Relaxed structures: β-Al1.25In0.5Ga0.25O3/β-In0.25Ga1.75O3 on β-Ga2O3(−201)

Each layer is strained to the substrate's lattice, and an alloy is one ordered cell. In a superlattice, the layers' middles were held while the interfaces relaxed.

A superlattice of the two layers (Al15Ga24In9O72), relaxed in r2SCAN:
120
Lattice="14.7367 0 0 0 3.039 0 5.8584 0 28.5644" pbc="T T T"
In 5.066 0 0.024
Ga 2.203 1.52 0.048
Al 12.45 1.52 -0.002
O 13.125 0 0.945
O 10.747 1.52 0.946
O 3.18 0 1.139
O 5.85 1.52 1.192
O 8.253 0 1.329
O 0.712 1.52 1.282
Al 14.702 0 1.811
Al 7.446 1.52 1.85
Ga 10.85 1.52 2.785
Al 3.396 0 2.94
O 10.048 0 3.421
O 2.645 1.52 3.432
O 12.521 1.52 3.472
O 15.062 0 3.599
O 7.288 1.52 3.642
O 4.94 0 3.822
In 13.177 0 4.715
Al 1.273 1.52 4.658
Al 5.593 1.52 4.747
In 8.383 0 4.751
O 1.923 0 5.618
O 14.349 1.52 5.715
O 6.526 0 5.846
O 9.151 1.52 5.93
O 4.214 1.52 5.995
O 11.514 0 6.12
Al 3.468 0 6.518
Al 10.725 1.52 6.633
Ga 14.313 1.52 7.549
Al 6.813 0 7.646
O 13.452 0 8.1
O 6.076 1.52 8.158
O 15.967 1.52 8.225
O 3.766 0 8.316
O 10.678 1.52 8.408
O 8.361 0 8.536
Al 4.694 1.52 9.365
In 11.813 0 9.454
In 16.626 0 9.455
Al 9.012 1.52 9.481
O 5.343 0 10.325
O 3.04 1.52 10.436
O 9.954 0 10.553
O 12.567 1.52 10.649
O 7.643 1.52 10.717
O 14.94 0 10.829
Al 6.881 0 11.213
Al 14.15 1.52 11.331
Al 10.273 0 12.334
Ga 3.031 1.52 12.27
O 16.896 0 12.822
O 4.688 1.52 12.931
O 9.553 1.52 12.863
O 7.163 0 13.011
O 14.114 1.52 13.102
O 11.807 0 13.229
Ga 8.099 1.52 14.087
In 5.319 0 14.191
In 15.243 0 14.16
Al 12.448 1.52 14.169
O 8.691 0 15.157
O 13.36 0 15.222
O 6.416 1.52 15.221
O 11.123 1.52 15.45
O 15.889 1.52 15.417
O 3.65 0 15.495
Ga 10.296 0 16.045
Ga 17.555 1.52 16.103
Ga 13.671 0 17.073
Ga 6.544 1.52 17.059
O 5.651 0 17.57
O 12.852 1.52 17.704
O 10.457 0 17.913
O 8.128 1.52 17.925
O 17.668 1.52 17.929
O 15.293 0 17.957
In 4.059 0 18.967
Ga 8.748 0 18.96
Ga 11.407 1.52 18.954
Ga 15.925 1.52 18.989
O 12.02 0 20.026
O 16.884 0 20.043
O 9.682 1.52 19.958
O 7.266 0 20.222
O 4.735 1.52 20.208
O 14.496 1.52 20.261
Ga 6.429 1.52 20.835
Ga 13.665 0 20.857
Ga 9.948 1.52 21.8
Ga 17.114 0 21.897
O 9.102 0 22.389
O 16.281 1.52 22.501
O 13.882 0 22.718
O 6.399 1.52 22.686
O 11.54 1.52 22.699
O 18.729 0 22.772
Ga 12.162 0 23.739
In 7.491 0 23.782
Ga 14.851 1.52 23.77
Ga 19.373 1.52 23.773
O 15.464 0 24.841
O 13.12 1.52 24.757
O 5.582 0 24.856
O 10.701 0 25.028
O 8.179 1.52 25.01
O 17.924 1.52 25.053
Ga 17.116 0 25.683
Ga 9.868 1.52 25.655
Ga 13.365 1.52 26.604
Ga 5.782 0 26.728
O 12.523 0 27.183
O 19.659 1.52 27.301
O 17.347 0 27.544
O 9.824 1.52 27.507
O 14.951 1.52 27.527
O 7.407 0 27.604
Ga 15.6 0 28.536
